Relaxed surfaces of ReW5Si12 (Cmmm)

Miller indices refer to the conventional cell with roughly a = 13.6 Å, b = 7.8 Å, c = 4.5 Å. A slab's termination, or an adsorbate's site, needn't be the most stable one. Unless it was free, the lattice is the bulk crystal's, which may come from another functional.

A (100) slab (2 Re, 24 Si and 10 W atoms), relaxed in r2SCAN with the first 12 atoms held:
36
Lattice="4.5346 0 0 0 7.7868 0 0 0 26.0943" pbc="T T F"
W 0 0 11.904
Si 2.267 1.291 11.904
Si 0 2.606 11.901
W 2.267 3.893 11.923
Si 0 5.181 11.901
Si 2.267 6.495 11.904
W 2.267 0 14.171
Si 0 1.284 14.171
Si 2.267 2.604 14.171
Re 0 3.893 14.171
Si 2.267 5.183 14.171
Si 0 6.503 14.171
Si 2.267 1.235 7.327
Si 0 2.618 7.299
Si 0 5.169 7.299
Si 2.267 6.552 7.327
W 2.267 3.893 7.467
Re 0 0 7.561
Si 0 1.289 9.617
Si 2.267 2.602 9.599
Si 2.267 5.185 9.599
Si 0 6.498 9.617
W 2.267 0 9.679
W 0 3.893 9.65
W 0 0 16.402
W 2.267 3.893 16.378
Si 2.267 1.289 16.469
Si 0 2.602 16.472
Si 0 5.185 16.472
Si 2.267 6.498 16.469
W 2.267 0 18.597
W 0 3.893 18.586
Si 2.267 2.644 18.745
Si 2.267 5.142 18.745
Si 0 1.252 18.764
Si 0 6.534 18.764

A (100) slab with H added as an adsorbate (1 H, 4 Re, 48 Si and 20 W atoms), relaxed in r2SCAN with the first 48 atoms held:
73
Lattice="4.5346 7.7868 0 -4.5346 7.7868 0 0 0 26.0943" pbc="T T F"
Si 0 1.252 6.08
Si -2.267 5.142 6.099
Si 2.267 5.142 6.099
Si 0 6.534 6.08
Si 0 9.039 6.08
Si -2.267 10.431 6.099
Si 2.267 10.431 6.099
Si 0 14.321 6.08
W -2.267 7.787 6.247
W 2.267 7.787 6.247
W 0 3.893 6.258
W 0 11.68 6.258
W 0 0 8.442
Si 0 2.602 8.372
Si 0 5.185 8.372
Si -2.267 6.498 8.375
Si 2.267 6.498 8.375
W 0 7.787 8.442
Si -2.267 9.075 8.375
Si 2.267 9.075 8.375
Si 0 10.389 8.372
Si 0 12.972 8.372
W -2.267 3.893 8.466
W 2.267 3.893 8.466
Si 0 1.284 10.673
Re 0 3.893 10.673
Si -2.267 5.183 10.673
Si 2.267 5.183 10.673
Si 0 6.503 10.673
W -2.267 7.787 10.673
W 2.267 7.787 10.673
Si 0 9.07 10.673
Si -2.267 10.391 10.673
Si 2.267 10.391 10.673
Re 0 11.68 10.673
Si 0 14.29 10.673
W 0 0 12.94
Si 0 2.606 12.943
W -2.267 3.893 12.921
W 2.267 3.893 12.921
Si 0 5.181 12.943
Si -2.267 6.495 12.94
Si 2.267 6.495 12.94
W 0 7.787 12.94
Si -2.267 9.078 12.94
Si 2.267 9.078 12.94
Si 0 10.393 12.943
Si 0 12.968 12.943
Si 0 1.305 15.228
W 0 3.898 15.186
Si 0 6.498 15.224
W -2.29 7.787 15.178
W 2.29 7.787 15.178
Si 0 9.074 15.224
Si -2.266 10.39 15.249
Si 2.266 10.39 15.249
W 0 11.674 15.186
Si 0 14.267 15.227
Si -2.266 5.183 15.25
Si 2.266 5.183 15.25
Re 0 7.785 17.275
Re 0 15.571 17.334
W -2.267 11.678 17.388
W 2.267 11.678 17.388
Si 0 2.614 17.536
Si 0 5.169 17.535
Si -2.244 6.55 17.524
Si 2.244 6.55 17.524
Si -2.245 9.021 17.524
Si 2.245 9.021 17.524
Si 0 10.401 17.534
Si 0 12.956 17.536
H 0 0 19.026

A (100) slab with H added as an adsorbate (1 H, 4 Re, 48 Si and 20 W atoms), relaxed in r2SCAN with the first 48 atoms held:
73
Lattice="4.5346 7.7868 0 -4.5346 7.7868 0 0 0 26.0943" pbc="T T F"
Si 0 2.618 6.049
Si 0 5.169 6.049
Si 0 10.405 6.049
Si 0 12.955 6.049
Si -2.267 6.552 6.077
Si 2.267 6.552 6.077
Si -2.267 9.021 6.077
Si 2.267 9.021 6.077
W -2.267 3.893 6.217
W 2.267 3.893 6.217
Re 0 0 6.311
Re 0 7.787 6.311
Si -2.267 5.185 8.349
Si 2.267 5.185 8.349
Si -2.267 10.389 8.349
Si 2.267 10.389 8.349
Si 0 1.289 8.367
W 0 3.893 8.4
Si 0 6.498 8.367
W -2.267 7.787 8.429
W 2.267 7.787 8.429
Si 0 9.076 8.367
W 0 11.68 8.4
Si 0 14.284 8.367
W 0 0 10.654
Si 0 2.606 10.651
W -2.267 3.893 10.673
W 2.267 3.893 10.673
Si 0 5.181 10.651
Si -2.267 6.495 10.654
Si 2.267 6.495 10.654
W 0 7.787 10.654
Si -2.267 9.078 10.654
Si 2.267 9.078 10.654
Si 0 10.393 10.651
Si 0 12.968 10.651
Si 0 1.284 12.921
Re 0 3.893 12.921
Si -2.267 5.183 12.921
Si 2.267 5.183 12.921
Si 0 6.503 12.921
W -2.267 7.787 12.921
W 2.267 7.787 12.921
Si 0 9.07 12.921
Si -2.267 10.391 12.921
Si 2.267 10.391 12.921
Re 0 11.68 12.921
Si 0 14.29 12.921
W 2.267 3.897 15.124
W 2.267 11.677 15.124
Si -0.001 2.603 15.224
Si 0.001 5.184 15.224
Si -2.268 6.488 15.222
Si 2.267 6.499 15.21
W -4.528 7.787 15.166
W -0.008 7.787 15.166
Si -2.268 9.085 15.222
Si 2.267 9.075 15.209
Si 0.001 10.39 15.224
Si -0.001 12.971 15.224
W 0 3.894 17.345
W 2.267 7.787 17.339
W 0 11.68 17.345
W -2.268 7.787 17.411
Si -0.014 1.25 17.515
Si -2.267 5.149 17.476
Si 2.267 5.143 17.489
Si 0.013 6.537 17.514
Si 0.013 9.037 17.515
Si -2.267 10.425 17.475
Si 2.267 10.431 17.489
Si -0.014 14.324 17.514
H -2.269 7.784 19.157

A (100) slab with Cl added as an adsorbate (1 Cl, 4 Re, 48 Si and 20 W atoms), relaxed in r2SCAN with the first 48 atoms held:
73
Lattice="4.5346 7.7868 0 -4.5346 7.7868 0 0 0 26.0943" pbc="T T F"
Si 0 2.618 6.049
Si 0 5.169 6.049
Si 0 10.405 6.049
Si 0 12.955 6.049
Si -2.267 6.552 6.077
Si 2.267 6.552 6.077
Si -2.267 9.021 6.077
Si 2.267 9.021 6.077
W -2.267 3.893 6.217
W 2.267 3.893 6.217
Re 0 0 6.311
Re 0 7.787 6.311
Si -2.267 5.185 8.349
Si 2.267 5.185 8.349
Si -2.267 10.389 8.349
Si 2.267 10.389 8.349
Si 0 1.289 8.367
W 0 3.893 8.4
Si 0 6.498 8.367
W -2.267 7.787 8.429
W 2.267 7.787 8.429
Si 0 9.076 8.367
W 0 11.68 8.4
Si 0 14.284 8.367
W 0 0 10.654
Si 0 2.606 10.651
W -2.267 3.893 10.673
W 2.267 3.893 10.673
Si 0 5.181 10.651
Si -2.267 6.495 10.654
Si 2.267 6.495 10.654
W 0 7.787 10.654
Si -2.267 9.078 10.654
Si 2.267 9.078 10.654
Si 0 10.393 10.651
Si 0 12.968 10.651
Si 0 1.284 12.921
Re 0 3.893 12.921
Si -2.267 5.183 12.921
Si 2.267 5.183 12.921
Si 0 6.503 12.921
W -2.267 7.787 12.921
W 2.267 7.787 12.921
Si 0 9.07 12.921
Si -2.267 10.391 12.921
Si 2.267 10.391 12.921
Re 0 11.68 12.921
Si 0 14.29 12.921
W -2.266 3.896 15.131
W -2.266 11.677 15.131
Si -0.002 2.605 15.213
Si 0.004 5.18 15.211
Si -2.266 6.504 15.239
Si 2.268 6.5 15.204
W -4.513 7.786 15.17
W -0.02 7.786 15.171
Si -2.266 9.069 15.238
Si 2.268 9.073 15.204
Si 0.003 10.393 15.211
Si -0.002 12.968 15.213
W 0.001 3.894 17.333
W 2.27 7.786 17.328
W 0.001 11.679 17.333
Si -0.05 1.265 17.487
Si -2.267 5.118 17.458
Si 2.27 5.154 17.51
Si 0.053 6.52 17.485
W -2.266 7.787 17.525
Si 0.053 9.053 17.485
Si 2.27 10.419 17.509
Si -2.267 10.455 17.456
Si -0.05 14.308 17.487
Cl -2.26 7.784 19.887

A (100) slab with Cl added as an adsorbate (1 Cl, 4 Re, 48 Si and 20 W atoms), relaxed in r2SCAN with the first 48 atoms held:
73
Lattice="4.5346 7.7868 0 -4.5346 7.7868 0 0 0 26.0943" pbc="T T F"
Si 0 1.252 6.08
Si -2.267 5.142 6.099
Si 2.267 5.142 6.099
Si 0 6.534 6.08
Si 0 9.039 6.08
Si -2.267 10.431 6.099
Si 2.267 10.431 6.099
Si 0 14.321 6.08
W -2.267 7.787 6.247
W 2.267 7.787 6.247
W 0 3.893 6.258
W 0 11.68 6.258
W 0 0 8.442
Si 0 2.602 8.372
Si 0 5.185 8.372
Si -2.267 6.498 8.375
Si 2.267 6.498 8.375
W 0 7.787 8.442
Si -2.267 9.075 8.375
Si 2.267 9.075 8.375
Si 0 10.389 8.372
Si 0 12.972 8.372
W -2.267 3.893 8.466
W 2.267 3.893 8.466
Si 0 1.284 10.673
Re 0 3.893 10.673
Si -2.267 5.183 10.673
Si 2.267 5.183 10.673
Si 0 6.503 10.673
W -2.267 7.787 10.673
W 2.267 7.787 10.673
Si 0 9.07 10.673
Si -2.267 10.391 10.673
Si 2.267 10.391 10.673
Re 0 11.68 10.673
Si 0 14.29 10.673
W 0 0 12.94
Si 0 2.606 12.943
W -2.267 3.893 12.921
W 2.267 3.893 12.921
Si 0 5.181 12.943
Si -2.267 6.495 12.94
Si 2.267 6.495 12.94
W 0 7.787 12.94
Si -2.267 9.078 12.94
Si 2.267 9.078 12.94
Si 0 10.393 12.943
Si 0 12.968 12.943
Si 0 1.287 15.221
W 0.018 3.894 15.205
Si -2.267 5.183 15.235
Si 0 6.5 15.221
W -2.267 7.786 15.168
W 2.268 7.788 15.168
Si 0.002 9.074 15.221
Si 2.268 10.39 15.235
W -0.016 11.68 15.205
Si 0.002 14.287 15.221
Si 2.268 5.183 15.262
Si -2.267 10.391 15.262
Re -4.533 7.787 17.283
Re 0.001 7.787 17.283
W -2.266 3.893 17.363
Si -0.034 2.613 17.523
Si -0.034 5.174 17.523
Si -2.266 6.552 17.525
Si 2.268 6.565 17.496
Si -2.266 9.009 17.497
Si 2.268 9.022 17.525
Si 0.036 10.4 17.523
W -2.266 11.68 17.519
Si 0.037 12.961 17.523
Cl -2.266 11.679 19.91

A (100) slab (4 Re, 48 Si and 20 W atoms), relaxed in HSE06+D4 with the first 48 atoms held:
72
Lattice="4.5346 7.7868 0 -4.5346 7.7868 0 0 0 26.0943" pbc="T T F"
Si 0 1.252 6.08
Si -2.267 5.142 6.099
Si 2.267 5.142 6.099
Si 0 6.534 6.08
Si 0 9.039 6.08
Si -2.267 10.431 6.099
Si 2.267 10.431 6.099
Si 0 14.321 6.08
W -2.267 7.787 6.247
W 2.267 7.787 6.247
W 0 3.893 6.258
W 0 11.68 6.258
W 0 0 8.442
Si 0 2.602 8.372
Si 0 5.185 8.372
Si -2.267 6.498 8.375
Si 2.267 6.498 8.375
W 0 7.787 8.442
Si -2.267 9.075 8.375
Si 2.267 9.075 8.375
Si 0 10.389 8.372
Si 0 12.972 8.372
W -2.267 3.893 8.466
W 2.267 3.893 8.466
Si 0 1.284 10.673
Re 0 3.893 10.673
Si -2.267 5.183 10.673
Si 2.267 5.183 10.673
Si 0 6.503 10.673
W -2.267 7.787 10.673
W 2.267 7.787 10.673
Si 0 9.07 10.673
Si -2.267 10.391 10.673
Si 2.267 10.391 10.673
Re 0 11.68 10.673
Si 0 14.29 10.673
W 0 0 12.94
Si 0 2.606 12.943
W -2.267 3.893 12.921
W 2.267 3.893 12.921
Si 0 5.181 12.943
Si -2.267 6.495 12.94
Si 2.267 6.495 12.94
W 0 7.787 12.94
Si -2.267 9.078 12.94
Si 2.267 9.078 12.94
Si 0 10.393 12.943
Si 0 12.968 12.943
W -2.267 7.787 15.133
W 2.267 7.787 15.133
Si 0 1.286 15.196
W 0 3.893 15.167
Si -2.267 5.184 15.207
Si 2.267 5.184 15.207
Si 0 6.501 15.196
Si 0 9.073 15.196
Si -2.267 10.39 15.207
Si 2.267 10.39 15.207
W 0 11.68 15.167
Si 0 14.288 15.196
Re 0 0 17.234
Re 0 7.787 17.234
W -2.267 3.893 17.324
W 2.267 3.893 17.324
Si 0 2.615 17.481
Si 0 5.172 17.481
Si -2.267 6.553 17.453
Si 2.267 6.553 17.453
Si -2.267 9.02 17.453
Si 2.267 9.02 17.453
Si 0 10.402 17.481
Si 0 12.959 17.481

A (100) slab with H added as an adsorbate (1 H, 4 Re, 48 Si and 20 W atoms), relaxed in HSE06+D4 with the first 48 atoms held:
73
Lattice="4.5346 7.7868 0 -4.5346 7.7868 0 0 0 26.0943" pbc="T T F"
Si 0 1.252 6.08
Si -2.267 5.142 6.099
Si 2.267 5.142 6.099
Si 0 6.534 6.08
Si 0 9.039 6.08
Si -2.267 10.431 6.099
Si 2.267 10.431 6.099
Si 0 14.321 6.08
W -2.267 7.787 6.247
W 2.267 7.787 6.247
W 0 3.893 6.258
W 0 11.68 6.258
W 0 0 8.442
Si 0 2.602 8.372
Si 0 5.185 8.372
Si -2.267 6.498 8.375
Si 2.267 6.498 8.375
W 0 7.787 8.442
Si -2.267 9.075 8.375
Si 2.267 9.075 8.375
Si 0 10.389 8.372
Si 0 12.972 8.372
W -2.267 3.893 8.466
W 2.267 3.893 8.466
Si 0 1.284 10.673
Re 0 3.893 10.673
Si -2.267 5.183 10.673
Si 2.267 5.183 10.673
Si 0 6.503 10.673
W -2.267 7.787 10.673
W 2.267 7.787 10.673
Si 0 9.07 10.673
Si -2.267 10.391 10.673
Si 2.267 10.391 10.673
Re 0 11.68 10.673
Si 0 14.29 10.673
W 0 0 12.94
Si 0 2.606 12.943
W -2.267 3.893 12.921
W 2.267 3.893 12.921
Si 0 5.181 12.943
Si -2.267 6.495 12.94
Si 2.267 6.495 12.94
W 0 7.787 12.94
Si -2.267 9.078 12.94
Si 2.267 9.078 12.94
Si 0 10.393 12.943
Si 0 12.968 12.943
W -2.293 7.787 15.143
W 2.293 7.787 15.143
Si 0 1.306 15.196
W 0 3.9 15.157
Si -2.266 5.186 15.213
Si 2.266 5.186 15.213
Si 0 6.503 15.195
Si 0 9.072 15.194
Si -2.266 10.389 15.214
Si 2.266 10.389 15.214
W 0 11.675 15.157
Si 0 14.269 15.196
Re 0 7.789 17.224
Re 0 0.002 17.275
W -2.268 3.896 17.334
W 2.268 3.896 17.334
Si 0 2.614 17.477
Si 0 5.173 17.472
Si -2.244 6.56 17.468
Si 2.244 6.56 17.468
Si -2.244 9.015 17.468
Si 2.244 9.015 17.468
Si 0 10.403 17.472
Si 0 12.962 17.477
H 0 -0.001 18.964

A (100) slab (4 Re, 48 Si and 20 W atoms), relaxed in HSE06+D4 with the first 48 atoms held:
72
Lattice="4.5346 7.7868 0 -4.5346 7.7868 0 0 0 26.0943" pbc="T T F"
Si 0 2.618 6.049
Si 0 5.169 6.049
Si 0 10.405 6.049
Si 0 12.955 6.049
Si -2.267 6.552 6.077
Si 2.267 6.552 6.077
Si -2.267 9.021 6.077
Si 2.267 9.021 6.077
W -2.267 3.893 6.217
W 2.267 3.893 6.217
Re 0 0 6.311
Re 0 7.787 6.311
Si -2.267 5.185 8.349
Si 2.267 5.185 8.349
Si -2.267 10.389 8.349
Si 2.267 10.389 8.349
Si 0 1.289 8.367
W 0 3.893 8.4
Si 0 6.498 8.367
W -2.267 7.787 8.429
W 2.267 7.787 8.429
Si 0 9.076 8.367
W 0 11.68 8.4
Si 0 14.284 8.367
W 0 0 10.654
Si 0 2.606 10.651
W -2.267 3.893 10.673
W 2.267 3.893 10.673
Si 0 5.181 10.651
Si -2.267 6.495 10.654
Si 2.267 6.495 10.654
W 0 7.787 10.654
Si -2.267 9.078 10.654
Si 2.267 9.078 10.654
Si 0 10.393 10.651
Si 0 12.968 10.651
Si 0 1.284 12.921
Re 0 3.893 12.921
Si -2.267 5.183 12.921
Si 2.267 5.183 12.921
Si 0 6.503 12.921
W -2.267 7.787 12.921
W 2.267 7.787 12.921
Si 0 9.07 12.921
Si -2.267 10.391 12.921
Si 2.267 10.391 12.921
Re 0 11.68 12.921
Si 0 14.29 12.921
W 0 0 15.127
W -2.267 3.893 15.098
W 2.267 3.893 15.098
W 0 7.787 15.127
Si 0 2.604 15.185
Si 0 5.183 15.185
Si -2.267 6.497 15.182
Si 2.267 6.497 15.182
Si -2.267 9.077 15.182
Si 2.267 9.077 15.182
Si 0 10.391 15.185
Si 0 12.97 15.185
W 0 3.893 17.279
W -2.267 7.787 17.289
W 2.267 7.787 17.289
W 0 11.68 17.279
Si -2.267 5.153 17.431
Si 2.267 5.153 17.431
Si -2.267 10.421 17.431
Si 2.267 10.421 17.431
Si 0 1.264 17.451
Si 0 6.523 17.451
Si 0 9.051 17.451
Si 0 14.31 17.451

A (100) slab with Cl added as an adsorbate (1 Cl, 4 Re, 48 Si and 20 W atoms), relaxed in HSE06+D4 with the first 48 atoms held:
73
Lattice="4.5346 7.7868 0 -4.5346 7.7868 0 0 0 26.0943" pbc="T T F"
Si 0 2.618 6.049
Si 0 5.169 6.049
Si 0 10.405 6.049
Si 0 12.955 6.049
Si -2.267 6.552 6.077
Si 2.267 6.552 6.077
Si -2.267 9.021 6.077
Si 2.267 9.021 6.077
W -2.267 3.893 6.217
W 2.267 3.893 6.217
Re 0 0 6.311
Re 0 7.787 6.311
Si -2.267 5.185 8.349
Si 2.267 5.185 8.349
Si -2.267 10.389 8.349
Si 2.267 10.389 8.349
Si 0 1.289 8.367
W 0 3.893 8.4
Si 0 6.498 8.367
W -2.267 7.787 8.429
W 2.267 7.787 8.429
Si 0 9.076 8.367
W 0 11.68 8.4
Si 0 14.284 8.367
W 0 0 10.654
Si 0 2.606 10.651
W -2.267 3.893 10.673
W 2.267 3.893 10.673
Si 0 5.181 10.651
Si -2.267 6.495 10.654
Si 2.267 6.495 10.654
W 0 7.787 10.654
Si -2.267 9.078 10.654
Si 2.267 9.078 10.654
Si 0 10.393 10.651
Si 0 12.968 10.651
Si 0 1.284 12.921
Re 0 3.893 12.921
Si -2.267 5.183 12.921
Si 2.267 5.183 12.921
Si 0 6.503 12.921
W -2.267 7.787 12.921
W 2.267 7.787 12.921
Si 0 9.07 12.921
Si -2.267 10.391 12.921
Si 2.267 10.391 12.921
Re 0 11.68 12.921
Si 0 14.29 12.921
W -2.268 3.895 15.099
W 2.266 3.892 15.099
W -4.516 7.787 15.139
W -0.02 7.787 15.139
Si -0.002 2.609 15.177
Si 0 5.178 15.177
Si -2.268 6.505 15.201
Si 2.267 6.504 15.168
Si -2.268 9.069 15.201
Si 2.267 9.071 15.168
Si 0 10.396 15.177
Si -0.002 12.965 15.177
W -0.001 3.894 17.281
W 2.267 7.787 17.274
W -0.001 11.681 17.281
Si -0.049 1.261 17.427
Si -2.269 5.121 17.401
Si 2.267 5.149 17.444
Si 0.047 6.526 17.427
Si 0.047 9.049 17.427
Si 2.267 10.426 17.444
Si -2.269 10.453 17.401
Si -0.049 14.313 17.427
W -2.268 7.787 17.451
Cl -2.264 7.786 19.802
